Relaxed structures: Pn-3m Ag2O(100) on P63mc ZnO(10-10)

3 cells of Ag2O(100) on 4 of ZnO(10-10), with [011] along [1-210]; the film is strained by +3.7% and −3.3% in the plane and −0.5% along its normal. The learned potential PET-MAD placed the film on the substrate, for up to three pairs of terminations. DFT then relaxed up to 6 Å on each side of the interface, with the rest of the substrate held and the rest of the film rigid, and the same atoms of each slab alone.

The interface (60 Ag, 94 O and 64 Zn atoms), relaxed in r2SCAN+rVV10:
218
Lattice="-6.4641 0 0 -3.232 -10.4037 0 0 0 57.6" pbc="T T F"
O -8.083 -7.187 6.981
O -4.851 -7.187 6.981
O -4.851 -1.985 6.981
O -1.619 -1.985 6.981
Zn -8.087 -5.376 7.305
Zn -4.855 -5.376 7.305
Zn -4.855 -0.174 7.305
Zn -1.623 -0.174 7.305
Zn -6.467 -7.796 7.783
Zn -3.235 -7.796 7.783
Zn -6.467 -2.594 7.783
Zn -3.235 -2.594 7.783
O -6.471 -9.76 7.91
O -3.239 -9.76 7.91
O -6.471 -4.558 7.91
O -3.239 -4.558 7.91
O -6.465 -7.169 9.74
O -3.233 -7.169 9.74
O -6.465 -1.967 9.74
O -3.233 -1.967 9.74
Zn -6.465 -5.21 9.812
Zn -3.233 -5.21 9.812
Zn -6.465 -0.008 9.812
Zn -3.233 -0.008 9.812
O -8.081 -9.759 10.689
O -4.849 -9.759 10.689
Zn -8.081 -7.779 10.657
Zn -4.849 -7.779 10.657
O -4.849 -4.558 10.689
O -1.617 -4.558 10.689
Zn -4.849 -2.577 10.657
Zn -1.617 -2.577 10.657
Zn -8.08 -10.402 12.543
Zn -4.848 -10.402 12.543
O -8.08 -7.175 12.543
O -4.848 -7.175 12.543
Zn -4.848 -5.2 12.543
Zn -1.616 -5.2 12.543
O -4.848 -1.974 12.543
O -1.616 -1.974 12.543
O -6.464 -9.776 13.476
O -3.232 -9.776 13.476
Zn -6.464 -7.801 13.476
Zn -3.232 -7.801 13.476
O -6.464 -4.574 13.476
O -3.232 -4.574 13.476
Zn -6.464 -2.599 13.476
Zn -3.232 -2.599 13.476
Zn -6.464 -10.402 15.342
Zn -3.232 -10.402 15.342
O -6.464 -7.175 15.342
O -3.232 -7.175 15.342
Zn -6.464 -5.2 15.342
Zn -3.232 -5.2 15.342
O -6.464 -1.974 15.342
O -3.232 -1.974 15.342
O -8.08 -9.776 16.275
O -4.848 -9.776 16.275
Zn -8.08 -7.801 16.275
Zn -4.848 -7.801 16.275
O -4.848 -4.574 16.275
O -1.616 -4.574 16.275
Zn -4.848 -2.599 16.275
Zn -1.616 -2.599 16.275
Zn -8.08 -10.402 18.141
Zn -4.848 -10.402 18.141
O -8.08 -7.175 18.141
O -4.848 -7.175 18.141
Zn -4.848 -5.2 18.141
Zn -1.616 -5.2 18.141
O -4.848 -1.974 18.141
O -1.616 -1.974 18.141
O -6.464 -9.776 19.074
O -3.232 -9.776 19.074
Zn -6.464 -7.801 19.074
Zn -3.232 -7.801 19.074
O -6.464 -4.574 19.074
O -3.232 -4.574 19.074
Zn -6.464 -2.599 19.074
Zn -3.232 -2.599 19.074
Zn -6.464 -10.402 20.94
Zn -3.232 -10.402 20.94
O -6.464 -7.175 20.94
O -3.232 -7.175 20.94
Zn -6.464 -5.2 20.94
Zn -3.232 -5.2 20.94
O -6.464 -1.974 20.94
O -3.232 -1.974 20.94
O -8.08 -9.776 21.873
O -4.848 -9.776 21.873
Zn -8.08 -7.801 21.873
Zn -4.848 -7.801 21.873
O -4.848 -4.574 21.873
O -1.616 -4.574 21.873
Zn -4.848 -2.599 21.873
Zn -1.616 -2.599 21.873
Zn -8.08 -10.391 23.744
Zn -4.841 -10.394 23.723
O -8.085 -7.183 23.749
O -4.84 -7.173 23.736
Zn -4.828 -5.2 23.726
Zn -1.635 -5.208 23.74
O -1.622 -1.964 23.735
O -4.838 -1.966 23.751
O -6.451 -9.773 24.64
O -3.239 -9.762 24.647
O -6.459 -4.55 24.585
Zn -6.474 -2.59 24.644
Zn -6.452 -7.801 24.667
Zn -3.242 -7.785 24.705
O -3.237 -4.574 24.673
Zn -3.216 -2.611 24.666
Zn -6.41 -5.241 26.422
Zn -6.381 -10.331 26.515
Zn -3.298 -10.33 26.525
O -6.443 -7.206 26.535
O -6.505 -1.913 26.531
O -3.242 -7.205 26.586
Zn -3.284 -5.236 26.588
O -3.183 -1.92 26.559
Zn -4.852 -2.65 27.175
O -8.072 -9.848 27.339
O -1.596 -4.632 27.259
Zn -8.067 -7.87 27.432
O -4.884 -4.5 27.375
Zn -1.605 -2.73 27.405
O -4.843 -9.627 27.49
Zn -4.855 -7.64 27.67
Ag -7.057 -5.363 29.104
O -7.97 -7.636 29.349
Ag -4.633 -0.416 29.255
O -5.029 -6.801 29.425
O -1.483 -2.637 29.365
Ag -1.528 -0.329 29.39
Ag -3.322 -5.898 30.3
Ag -2.969 -8.682 30.413
Ag -6.376 -8.478 30.393
Ag -6.286 -2.478 30.567
Ag -3.117 -2.443 30.591
Ag -5.796 -5.652 31.423
O -4.71 -9.27 31.479
O -8.074 -5.663 31.572
Ag -7.685 -10.35 31.938
O -4.714 -2.122 31.863
Ag -1.457 -4.008 32.735
Ag -1.383 -0.553 32.655
Ag -7.926 -7.356 32.802
Ag -4.494 -7.69 32.913
Ag -4.481 -3.809 33.012
O -7.737 -9.201 33.803
O -4.505 -5.733 33.803
O -1.273 -2.265 33.803
Ag -6.119 -9.197 35.057
Ag -2.893 -9.203 35.058
Ag -6.125 -5.735 35.058
Ag -2.887 -5.729 35.057
Ag -6.119 -2.261 35.057
Ag -2.893 -2.267 35.058
O -4.507 -9.2 36.319
O -7.739 -5.732 36.319
O -4.507 -2.264 36.319
Ag -7.737 -7.469 37.409
Ag -4.501 -7.464 37.408
Ag -4.505 -4.001 37.409
Ag -1.269 -3.997 37.408
Ag -4.501 -0.529 37.408
Ag -1.273 -0.533 37.409
O -7.737 -9.201 38.505
O -4.505 -5.733 38.505
O -1.273 -2.265 38.505
Ag -6.119 -9.197 39.759
Ag -2.893 -9.203 39.761
Ag -6.125 -5.735 39.761
Ag -2.887 -5.729 39.759
Ag -6.119 -2.261 39.759
Ag -2.893 -2.267 39.761
O -4.507 -9.2 41.021
O -7.739 -5.732 41.021
O -4.507 -2.264 41.021
Ag -7.737 -7.469 42.111
Ag -4.501 -7.464 42.111
Ag -4.505 -4.001 42.111
Ag -1.269 -3.997 42.111
Ag -4.501 -0.529 42.111
Ag -1.273 -0.533 42.111
O -7.737 -9.201 43.207
O -4.505 -5.733 43.207
O -1.273 -2.265 43.207
Ag -6.119 -9.197 44.462
Ag -2.893 -9.203 44.463
Ag -6.125 -5.735 44.463
Ag -2.887 -5.729 44.462
Ag -6.119 -2.261 44.462
Ag -2.893 -2.267 44.463
O -4.507 -9.2 45.724
O -7.739 -5.732 45.724
O -4.507 -2.264 45.724
Ag -7.744 -7.487 46.8
Ag -4.515 -7.456 46.829
Ag -4.512 -4.019 46.8
Ag -1.283 -3.988 46.829
Ag -1.28 -0.551 46.8
Ag -4.515 -0.52 46.829
O -7.753 -9.197 47.951
O -4.521 -5.729 47.951
O -1.289 -2.261 47.951
Ag -6.054 -9.006 49.13
Ag -2.989 -8.981 49.131
Ag -6.221 -5.513 49.131
Ag -2.822 -5.538 49.13
Ag -6.054 -2.07 49.13
Ag -2.989 -2.045 49.131
O -4.524 -8.753 50.45
O -7.756 -5.285 50.45
O -4.524 -1.817 50.45
Ag -7.725 -7.454 50.605
Ag -4.493 -3.986 50.605
Ag -1.261 -0.518 50.605

The strained slab of Pn-3m Ag2O(100) alone (60 Ag and 30 O atoms), relaxed in r2SCAN+rVV10:
90
Lattice="-6.4641 0 0 -3.232 -10.4037 0 0 0 35.84" pbc="T T F"
Ag -2.731 -7.206 7.007
O -4.121 -5.676 6.971
Ag -2.664 -4.209 7.118
O -7.939 -8.886 7.284
O -1.45 -2.521 7.375
Ag -4.737 -0.679 7.402
Ag -5.579 -5.696 8.458
Ag -6.357 -8.932 8.62
Ag -6.342 -2.503 8.633
Ag -2.867 -2.127 8.829
Ag -2.876 -9.128 8.898
Ag -2.958 -5.787 9.391
O -7.217 -5.704 9.784
O -4.72 -9.18 9.877
O -4.689 -2.223 9.87
Ag -4.558 -7.489 11.032
Ag -7.528 -7.399 10.954
Ag -7.54 -4.013 10.957
Ag -4.525 -3.941 10.988
Ag -4.649 -0.497 10.975
Ag -1.412 -0.492 10.989
O -7.733 -9.171 12.058
O -4.501 -5.703 12.058
O -1.269 -2.235 12.058
Ag -6.115 -9.167 13.313
Ag -2.889 -9.173 13.314
Ag -6.121 -5.705 13.314
Ag -2.883 -5.699 13.313
Ag -6.115 -2.231 13.313
Ag -2.889 -2.237 13.314
O -4.503 -9.17 14.575
O -7.735 -5.703 14.575
O -4.503 -2.235 14.575
Ag -7.733 -7.439 15.665
Ag -4.497 -7.434 15.664
Ag -4.501 -3.971 15.665
Ag -1.265 -3.966 15.664
Ag -4.497 -0.499 15.664
Ag -1.269 -0.503 15.665
O -7.733 -9.171 16.761
O -4.501 -5.703 16.761
O -1.269 -2.235 16.761
Ag -6.115 -9.167 18.015
Ag -2.889 -9.173 18.016
Ag -6.121 -5.705 18.016
Ag -2.883 -5.699 18.015
Ag -6.115 -2.231 18.015
Ag -2.889 -2.237 18.016
O -4.503 -9.17 19.277
O -7.735 -5.703 19.277
O -4.503 -2.235 19.277
Ag -7.733 -7.439 20.367
Ag -4.497 -7.434 20.366
Ag -4.501 -3.971 20.367
Ag -1.265 -3.966 20.366
Ag -4.497 -0.499 20.366
Ag -1.269 -0.503 20.367
O -7.733 -9.171 21.463
O -4.501 -5.703 21.463
O -1.269 -2.235 21.463
Ag -6.115 -9.167 22.717
Ag -2.889 -9.173 22.719
Ag -6.121 -5.705 22.719
Ag -2.883 -5.699 22.717
Ag -6.115 -2.231 22.717
Ag -2.889 -2.237 22.719
O -4.503 -9.17 23.979
O -7.735 -5.703 23.979
O -4.503 -2.235 23.979
Ag -7.74 -7.457 25.056
Ag -4.511 -7.426 25.085
Ag -4.508 -3.989 25.056
Ag -1.279 -3.958 25.085
Ag -4.511 -0.49 25.085
Ag -1.276 -0.521 25.056
O -7.75 -9.167 26.207
O -4.518 -5.699 26.207
O -1.286 -2.232 26.207
Ag -6.05 -8.976 27.385
Ag -2.985 -8.951 27.386
Ag -6.217 -5.483 27.386
Ag -2.818 -5.508 27.385
Ag -6.05 -2.04 27.385
Ag -2.985 -2.015 27.386
O -4.521 -8.723 28.706
O -7.753 -5.255 28.706
O -4.521 -1.787 28.706
Ag -7.721 -7.424 28.861
Ag -4.489 -3.956 28.861
Ag -1.257 -0.488 28.861
